Relaxed surfaces of Mo12CrSi23 (P1)

Miller indices refer to the conventional cell with roughly a = 8.0 Å, b = 9.2 Å, c = 8.0 Å, alpha = 106.6°, beta = 69.8°, gamma = 73.4°. A slab's termination, or an adsorbate's site, needn't be the most stable one. Unless it was free, the lattice is the bulk crystal's, which may come from another functional.

A (101) slab (2 Cr, 24 Mo and 46 Si atoms, net moment 5 μB), relaxed in r2SCAN with the first 24 atoms held:
72
Lattice="9.2241 0 0 -4.6006 7.9934 0 0 0 25.5207" pbc="T T F"
Si 3.49 0.674 11.673
Si 8.104 0.737 11.68
Mo 1.215 1.984 11.676
Mo 5.732 1.981 11.689
Cr -1.149 3.354 11.681
Si 3.446 3.367 11.682
Si 1.134 4.635 11.677
Si 5.835 4.641 11.686
Mo 3.469 6.014 11.681
Mo -1.131 6.07 11.67
Si -3.467 7.353 11.676
Si 1.158 7.355 11.675
Si 1.159 3.351 13.838
Si 5.829 3.359 13.832
Si -1.163 4.662 13.835
Si -1.091 7.351 13.845
Si 1.129 0.652 13.867
Si 5.747 0.659 13.873
Mo -1.134 1.978 13.931
Mo 3.472 2.009 13.861
Si 3.449 4.655 13.859
Mo 1.187 6.008 13.862
Mo 5.766 6.003 13.865
Si 3.508 7.35 13.864
Si 1.122 3.357 7.217
Si 1.227 0.666 7.281
Si 5.843 0.663 7.274
Si 5.739 3.368 7.307
Si -1.085 4.661 7.252
Si 3.551 4.657 7.279
Si -1.194 7.363 7.274
Si 3.431 7.362 7.272
Mo -1.14 2.012 7.458
Mo 3.489 2.011 7.464
Mo -3.432 6.014 7.478
Mo 1.18 6.01 7.454
Mo 2.319 0.013 9.528
Mo 6.931 0.002 9.527
Si 0.025 1.319 9.494
Si 4.651 1.295 9.482
Si 2.311 2.737 9.462
Si 6.932 2.718 9.511
Mo 0.04 4.023 9.453
Mo 4.624 4.019 9.544
Si -2.261 5.268 9.509
Si 2.344 5.29 9.483
Si 0.002 6.732 9.468
Si 4.615 6.732 9.487
Mo 2.328 0.009 15.988
Mo 6.924 0.007 16.001
Si 2.33 2.73 16.036
Si 6.94 2.736 16.05
Mo 0.012 4.001 15.972
Mo 4.627 3.995 15.99
Si 2.302 5.282 16.042
Si 0.04 6.719 16.047
Si -0.005 1.255 16.09
Si 4.59 1.28 16.069
Si -2.319 5.295 16.058
Si 4.674 6.723 16.098
Mo 1.148 2.046 18.073
Mo 5.773 2.001 18.068
Mo -1.114 5.973 18.073
Mo 3.457 5.988 18.073
Si -1.118 3.348 18.211
Si 3.514 3.344 18.231
Si 1.117 4.654 18.221
Si 1.205 7.352 18.245
Si 3.379 0.637 18.301
Si 8.051 0.639 18.303
Si 5.735 4.681 18.292
Cr -3.442 7.332 18.47

A (101) slab (2 Cr, 24 Mo and 46 Si atoms, net moment 4.5 μB), relaxed in r2SCAN with the first 24 atoms held:
72
Lattice="9.2241 0 0 -4.6006 7.9934 0 0 0 25.6217" pbc="T T F"
Si 1.129 0.652 11.725
Si 5.747 0.659 11.731
Mo 3.472 2.009 11.72
Si 1.159 3.351 11.696
Si 5.829 3.359 11.69
Si -1.163 4.662 11.693
Si 3.449 4.655 11.717
Mo 1.187 6.008 11.72
Mo 5.766 6.003 11.723
Si -1.091 7.351 11.703
Si 3.508 7.35 11.722
Mo -1.134 1.978 11.79
Mo 2.346 0.013 13.832
Mo 6.919 0.013 13.904
Si 0.023 1.269 13.943
Si 4.617 1.316 13.909
Si 2.309 2.713 13.879
Si 6.92 2.711 13.905
Mo 0.008 4.008 13.887
Mo 4.626 3.988 13.893
Si -2.299 5.323 13.904
Si 2.323 5.308 13.897
Si 0.029 6.699 13.887
Si 4.63 6.68 13.929
Si 0.036 1.391 7.318
Si 4.659 1.393 7.307
Si 2.277 2.629 7.3
Si 6.864 2.638 7.312
Si -2.252 5.361 7.334
Si 2.35 5.377 7.321
Si -0.042 6.634 7.293
Si 4.583 6.639 7.304
Mo -0.004 3.998 7.403
Mo 2.314 0.016 7.497
Mo 4.601 4.035 7.516
Mo 2.326 7.981 7.499
Si 3.522 0.681 9.517
Si 8.126 0.718 9.52
Cr -1.145 3.32 9.47
Si 3.397 3.357 9.526
Si 1.148 4.645 9.511
Si 5.868 4.655 9.526
Si -3.503 7.349 9.514
Si 1.113 7.343 9.516
Mo 1.188 1.997 9.579
Mo 5.751 1.992 9.565
Mo -1.129 6.048 9.573
Mo 3.466 6.011 9.569
Mo 1.161 2.042 16.048
Mo -1.119 5.984 16.03
Mo 3.439 5.968 16.044
Si 3.452 0.609 16.098
Si 8.136 0.604 16.097
Mo 5.765 2.009 16.053
Si -1.195 3.395 16.088
Si 3.434 3.386 16.095
Si 1.189 4.625 16.093
Si 5.791 4.704 16.1
Si 1.126 7.379 16.106
Cr -3.431 7.347 16.151
Mo 3.486 2.015 18.114
Mo 8.043 2.015 18.103
Mo 1.158 5.997 18.12
Mo -3.447 6.021 18.214
Si 5.776 0.73 18.317
Si 1.157 0.753 18.302
Si 1.137 3.285 18.305
Si 5.754 3.296 18.293
Si -1.125 4.728 18.313
Si 3.472 4.738 18.323
Si -1.168 7.284 18.297
Si 3.472 7.284 18.286

A (1-10) slab (3 Cr, 36 Mo and 69 Si atoms, net moment 4.6 μB), relaxed in r2SCAN with the first 36 atoms held:
108
Lattice="8.0068 0 0 0.0114 13.844 0 0 0 26.2543" pbc="T T F"
Si 7.379 0.367 11.642
Mo 4.701 4.983 11.642
Si 5.992 2.697 11.716
Si 3.352 7.265 11.722
Si 1.996 9.622 11.703
Mo 0.688 11.893 11.736
Mo 1.517 5.493 11.995
Si 6.92 10.104 12.046
Si 4.212 0.936 12.059
Si 2.906 3.197 12.058
Si 0.192 7.847 12.05
Mo 5.573 12.443 12.056
Si 1.766 0.27 12.356
Mo 0.451 2.563 12.43
Si 7.134 4.85 12.447
Si 5.768 7.177 12.413
Mo 4.465 9.494 12.397
Si 3.139 11.782 12.443
Si 4.661 3.516 13.845
Si 0.689 10.379 13.844
Mo 6.011 1.159 13.874
Cr 3.344 5.777 13.876
Mo 1.98 8.126 13.86
Si 7.342 12.708 13.892
Mo 2.907 1.653 14.222
Si 1.591 4.001 14.233
Si 0.314 6.246 14.227
Mo 6.9 8.588 14.225
Si 5.558 10.921 14.209
Si 4.267 13.189 14.232
Si 3.127 10.268 14.543
Si 0.459 1.007 14.613
Si 7.137 3.352 14.563
Mo 5.875 5.65 14.605
Si 4.444 7.924 14.605
Mo 1.803 12.565 14.588
Si 4.671 8.092 7.337
Si 0.622 1.145 7.372
Si 7.27 3.537 7.393
Si 3.251 10.393 7.441
Mo 6.002 5.782 7.5
Mo 1.99 12.697 7.523
Si 5.67 1.623 7.591
Si 4.129 4.016 7.609
Si 1.725 8.471 7.607
Si 0.069 11.007 7.675
Mo 6.838 13.227 7.741
Mo 2.943 6.309 7.823
Si 0.483 5.637 7.951
Si 7.069 7.964 8.015
Si 4.455 12.528 7.976
Si 3.005 1.033 8.092
Mo 1.733 3.35 8.12
Mo 5.728 10.245 8.161
Si 5.986 4.251 9.451
Si 1.977 11.175 9.498
Cr 0.732 13.457 9.458
Mo 7.317 1.961 9.563
Si 4.675 6.565 9.564
Mo 3.337 8.848 9.599
Si 5.61 0.085 9.802
Mo 4.239 2.401 9.83
Si 1.58 7 9.826
Mo 0.24 9.314 9.829
Si 2.88 4.778 9.86
Si 6.922 11.74 9.877
Si 0.43 4.153 10.137
Si 1.764 1.782 10.245
Si 4.464 11.076 10.173
Mo 7.135 6.431 10.263
Si 5.796 8.713 10.251
Mo 3.213 13.353 10.286
Si 2.018 6.51 16.025
Mo 7.352 11.149 16.019
Si 4.652 1.946 16.096
Mo 3.339 4.182 16.063
Si 0.623 8.891 16.106
Si 6.037 13.39 16.127
Mo 4.217 11.62 16.346
Si 2.885 0.135 16.399
Si 6.856 7.102 16.399
Si 1.603 2.389 16.468
Mo 0.253 4.724 16.455
Si 5.581 9.37 16.456
Mo 7.136 1.785 16.711
Si 4.428 6.412 16.686
Mo 3.096 8.7 16.705
Si 0.461 13.319 16.712
Si 5.82 4.101 16.837
Si 1.826 11.03 16.825
Mo 4.714 0.441 18.144
Mo 0.675 7.363 18.136
Si 3.374 2.633 18.325
Si 1.99 5.009 18.307
Si 7.358 9.628 18.309
Mo 1.552 0.823 18.449
Mo 5.511 7.818 18.444
Si 6.879 5.667 18.647
Si 4.162 9.953 18.644
Cr 5.883 11.757 18.566
Si 0.275 2.962 18.722
Si 3.062 12.495 18.66
Mo 4.454 4.878 18.757
Mo 0.592 11.813 18.803
Si 7.122 0.15 18.913
Si 5.823 2.644 18.908
Si 3.101 7.159 18.926
Si 1.761 9.554 18.892

A (011) slab (3 Cr, 36 Mo and 69 Si atoms, net moment 4.4 μB), relaxed in r2SCAN with the first 36 atoms held:
108
Lattice="8.0014 0 0 0.0442 13.8659 0 0 0 26.251" pbc="T T F"
Mo 7.345 1.962 11.638
Si 4.674 6.586 11.644
Si 2.046 11.16 11.649
Si 6.021 4.223 11.661
Mo 3.33 8.87 11.723
Si 0.681 13.503 11.73
Mo 4.216 2.446 12.042
Si 2.901 4.772 12.043
Mo 0.244 9.36 12.035
Si 5.586 0.128 12.055
Si 1.578 7.023 12.051
Si 6.923 11.758 12.071
Si 1.755 1.756 12.442
Si 0.467 4.13 12.383
Mo 7.129 6.411 12.421
Si 5.795 8.709 12.39
Si 4.483 11.068 12.375
Mo 3.161 13.355 12.39
Cr 7.346 0.376 13.842
Mo 4.691 5.001 13.844
Si 3.38 7.301 13.827
Si 6.033 2.64 13.873
Si 2.018 9.625 13.869
Mo 0.728 11.879 13.852
Si 4.227 0.909 14.212
Si 2.927 3.175 14.211
Mo 1.583 5.514 14.213
Si 0.232 7.85 14.219
Si 6.93 10.094 14.203
Mo 5.535 12.407 14.226
Si 1.762 0.254 14.546
Mo 0.495 2.623 14.609
Si 7.13 4.86 14.607
Si 5.8 7.205 14.554
Mo 4.478 9.496 14.58
Si 3.133 11.781 14.613
Si 7.359 4.993 7.327
Si 1.93 0.445 7.388
Si 5.927 7.352 7.375
Si 3.351 11.969 7.356
Mo 0.675 2.694 7.497
Mo 4.689 9.625 7.531
Si 6.778 0.952 7.607
Si 4.383 5.44 7.59
Si 2.784 7.856 7.619
Si 0.407 12.368 7.581
Mo 5.597 3.231 7.813
Mo 1.635 10.185 7.817
Si 3.153 2.547 7.946
Si 1.755 4.879 7.991
Si 7.177 9.452 7.968
Si 5.778 11.839 8.005
Mo 4.398 0.257 8.145
Mo 0.418 7.179 8.11
Si 0.658 1.165 9.449
Cr 4.673 8.133 9.431
Si 7.347 3.48 9.534
Mo 6.021 5.761 9.561
Si 3.37 10.406 9.579
Mo 2.039 12.726 9.577
Si 4.236 3.927 9.807
Mo 2.874 6.224 9.824
Si 0.277 10.866 9.806
Mo 6.952 13.187 9.817
Si 5.555 1.71 9.871
Si 1.597 8.616 9.857
Si 7.108 8.006 10.141
Si 3.103 1.088 10.167
Si 0.45 5.636 10.239
Si 4.501 12.59 10.242
Mo 1.797 3.352 10.264
Mo 5.856 10.338 10.28
Mo 5.954 1.155 16.039
Si 4.659 3.463 16.019
Mo 2.019 8.102 16.004
Si 0.695 10.384 16.015
Si 7.337 12.762 16.039
Si 3.267 5.843 16.177
Mo 2.917 1.642 16.426
Si 1.523 4.039 16.427
Mo 6.928 8.57 16.389
Si 5.576 10.925 16.382
Si 0.273 6.265 16.467
Si 4.294 13.173 16.454
Si 7.077 3.344 16.684
Mo 5.772 5.651 16.699
Si 3.131 10.291 16.69
Mo 1.827 12.575 16.705
Si 0.45 1.035 16.768
Si 4.479 7.985 16.819
Mo 7.42 11.195 18.105
Mo 3.33 4.254 18.161
Si 0.743 8.925 18.236
Si 4.635 1.945 18.301
Si 6.064 13.423 18.293
Mo 4.254 11.63 18.434
Mo 0.111 4.655 18.46
Cr 1.798 6.66 18.49
Si 1.546 2.546 18.632
Mo 7.105 1.784 18.734
Si 6.945 6.911 18.65
Si 5.707 9.43 18.654
Si 2.975 13.787 18.7
Si 4.31 6.491 18.799
Mo 3.224 8.846 18.794
Si 0.5 13.448 18.849
Si 5.731 4.094 18.933
Si 1.827 11.081 18.926

A (02-1) slab (3 Cr, 36 Mo and 69 Si atoms, net moment 7.2 μB), relaxed in r2SCAN with the first 36 atoms held:
108
Lattice="8.0014 0 0 -0.0285 13.8366 0 0 0 26.2859" pbc="T T F"
Si 7.102 10.478 11.647
Mo 1.787 1.275 11.669
Si 3.103 3.601 11.658
Si 4.425 5.918 11.682
Mo 5.779 8.206 11.681
Si 0.438 12.818 11.701
Si 7.328 1.902 12.028
Mo 0.639 4.176 12.033
Cr 2.008 6.541 12.032
Si 3.299 8.779 12.04
Mo 4.662 11.15 12.034
Si 5.993 13.468 12.029
Si 4.239 1.431 12.358
Mo 5.554 3.719 12.39
Si 6.89 6.015 12.411
Si 0.247 8.308 12.395
Mo 1.554 10.631 12.395
Si 2.872 12.925 12.42
Si 0.441 0.48 13.812
Si 4.418 7.4 13.8
Mo 7.101 12.021 13.839
Si 1.791 2.829 13.886
Mo 3.158 5.068 13.894
Si 5.772 9.746 13.875
Mo 6.038 1.166 14.158
Si 7.356 3.482 14.216
Si 0.695 5.756 14.156
Si 3.351 10.399 14.208
Mo 2.006 8.09 14.263
Si 4.646 12.696 14.263
Mo 2.844 0.636 14.531
Si 5.59 5.259 14.547
Si 1.55 12.166 14.539
Si 4.232 2.884 14.639
Mo 6.879 7.547 14.584
Si 0.203 9.846 14.595
Si 4.442 2.77 7.339
Si 5.788 5.219 7.345
Si 0.46 9.932 7.288
Si 1.878 12.03 7.341
Cr 7.427 12.785 7.354
Mo 3.063 0.5 7.477
Mo 7.124 7.445 7.478
Si 0.64 1.283 7.566
Si 3.326 5.567 7.576
Si 4.688 8.183 7.611
Mo 2.032 3.415 7.828
Mo 6.026 10.312 7.821
Si 0.224 5.221 7.948
Si 4.282 12.132 7.898
Si 5.54 0.645 8.017
Si 1.536 7.659 7.974
Mo 6.86 2.993 8.097
Mo 2.914 9.876 8.139
Si 5.763 6.65 9.418
Si 1.709 13.558 9.403
Mo 4.459 4.328 9.539
Si 7.145 8.988 9.544
Si 3.12 2.044 9.559
Mo 0.468 11.248 9.552
Mo 3.337 7.267 9.749
Si 6.007 11.922 9.742
Si 1.968 4.99 9.84
Mo 7.325 0.377 9.875
Si 0.688 2.701 9.859
Si 4.715 9.645 9.875
Si 6.93 4.512 10.131
Si 2.937 11.436 10.14
Si 5.558 2.157 10.217
Mo 0.175 6.794 10.207
Mo 4.203 13.697 10.241
Si 1.567 9.055 10.252
Mo 0.446 2.061 15.996
Si 1.773 4.348 16.014
Mo 4.427 8.976 15.999
Si 5.758 11.292 16.037
Si 3.134 6.707 16.105
Si 7.109 13.633 16.091
Cr 4.685 0.389 16.426
Mo 7.329 4.954 16.423
Si 0.669 7.336 16.382
Mo 3.303 11.851 16.431
Si 5.998 2.621 16.451
Si 1.986 9.558 16.451
Si 2.893 2.185 16.707
Mo 4.234 4.49 16.697
Si 6.877 9.113 16.713
Mo 0.21 11.406 16.69
Si 5.577 6.786 16.806
Si 1.586 13.711 16.803
Mo 1.823 5.884 18.116
Mo 5.871 12.746 18.187
Si 7.084 1.233 18.278
Si 0.486 3.604 18.257
Si 3.075 8.176 18.305
Si 4.486 10.508 18.284
Mo 0.629 8.846 18.441
Mo 4.644 1.973 18.473
Si 7.447 6.566 18.645
Si 3.477 13.504 18.614
Si 5.901 4.158 18.651
Si 1.852 11.045 18.657
Mo 1.575 1.424 18.755
Mo 5.554 8.308 18.757
Si 2.874 3.723 18.919
Si 4.272 6.075 18.876
Si 6.889 10.585 18.943
Si 0.324 12.979 18.877

A (120) slab (3 Cr, 36 Mo and 69 Si atoms, net moment 4.8 μB), relaxed in r2SCAN with the first 36 atoms held:
108
Lattice="8.0068 0 0 -0.0505 13.8462 0 0 0 26.2432" pbc="T T F"
Si 0.438 5.104 11.648
Si 4.383 12.045 11.641
Si 5.757 0.514 11.668
Mo 7.109 2.821 11.672
Si 1.758 7.455 11.696
Mo 3.079 9.728 11.662
Si 3.341 1.136 11.98
Si 4.641 3.43 12.038
Mo 5.994 5.734 11.988
Si 0.613 10.357 12.027
Si 7.289 8.077 12.089
Mo 1.919 12.68 12.08
Si 0.181 0.633 12.42
Si 1.566 2.949 12.379
Mo 2.872 5.249 12.4
Si 4.218 7.549 12.417
Si 5.533 9.868 12.384
Mo 6.838 12.182 12.393
Si 5.776 2.036 13.819
Mo 0.496 6.649 13.848
Si 1.754 8.951 13.812
Si 7.083 4.409 13.875
Si 3.065 11.322 13.872
Mo 4.403 13.603 13.857
Si 1.984 0.369 14.209
Mo 3.322 2.683 14.208
Si 4.69 5.051 14.205
Cr 5.971 7.294 14.21
Mo 7.329 9.665 14.206
Si 0.627 11.944 14.21
Si 2.941 6.808 14.536
Si 6.858 13.731 14.549
Mo 0.217 2.19 14.558
Si 1.522 4.468 14.602
Mo 4.145 9.162 14.57
Si 5.497 11.42 14.599
Si 1.768 4.357 7.319
Si 5.766 11.27 7.326
Si 3.113 6.76 7.383
Si 7.099 13.672 7.382
Mo 0.418 2.063 7.483
Mo 4.416 8.991 7.5
Si 5.975 2.833 7.602
Si 0.64 7.155 7.581
Si 1.945 9.727 7.618
Si 4.634 0.247 7.653
Mo 7.368 4.998 7.801
Mo 3.329 11.915 7.79
Si 5.538 6.763 7.944
Si 1.509 13.697 7.928
Si 2.852 2.217 8.01
Si 6.857 9.145 8
Mo 4.176 4.533 8.124
Mo 0.159 11.445 8.126
Si 7.115 1.289 9.43
Si 3.079 8.22 9.441
Si 0.444 3.622 9.53
Si 4.427 10.531 9.544
Mo 1.772 5.91 9.558
Mo 5.815 12.816 9.555
Mo 4.644 1.892 9.812
Si 7.287 6.512 9.8
Mo 0.609 8.815 9.828
Cr 3.263 13.411 9.777
Si 6.019 4.259 9.853
Si 1.992 11.166 9.875
Si 4.248 6.068 10.148
Si 0.273 12.989 10.141
Mo 1.523 1.45 10.238
Si 2.874 3.722 10.22
Mo 5.553 8.334 10.243
Si 6.854 10.62 10.24
Mo 5.742 3.594 15.982
Si 7.057 5.919 16.017
Mo 1.737 10.532 15.999
Si 3.065 12.814 16.021
Si 4.449 1.351 16.107
Si 0.403 8.255 16.073
Si 5.976 8.854 16.326
Si 7.297 11.117 16.429
Mo 0.614 13.427 16.357
Si 1.927 1.905 16.474
Si 3.28 4.156 16.456
Mo 4.588 6.493 16.489
Si 0.187 3.752 16.701
Mo 1.514 6.035 16.687
Si 4.189 10.666 16.697
Mo 5.514 12.961 16.695
Si 6.939 1.425 16.809
Si 2.841 8.34 16.81
Mo 7.143 7.465 18.14
Mo 3.225 0.494 18.153
Si 4.378 2.796 18.325
Si 5.788 5.173 18.257
Si 0.386 9.737 18.305
Si 1.778 12.177 18.339
Mo 1.893 3.449 18.448
Mo 5.932 10.406 18.41
Si 4.74 8.151 18.609
Mo 6.857 3.021 18.747
Si 3.099 5.631 18.676
Mo 2.854 9.906 18.737
Si 7.147 12.541 18.699
Si 5.7 0.743 18.877
Cr 0.545 0.81 18.884
Si 0.177 5.272 18.922
Si 1.599 7.626 18.889
Si 4.202 12.168 18.93
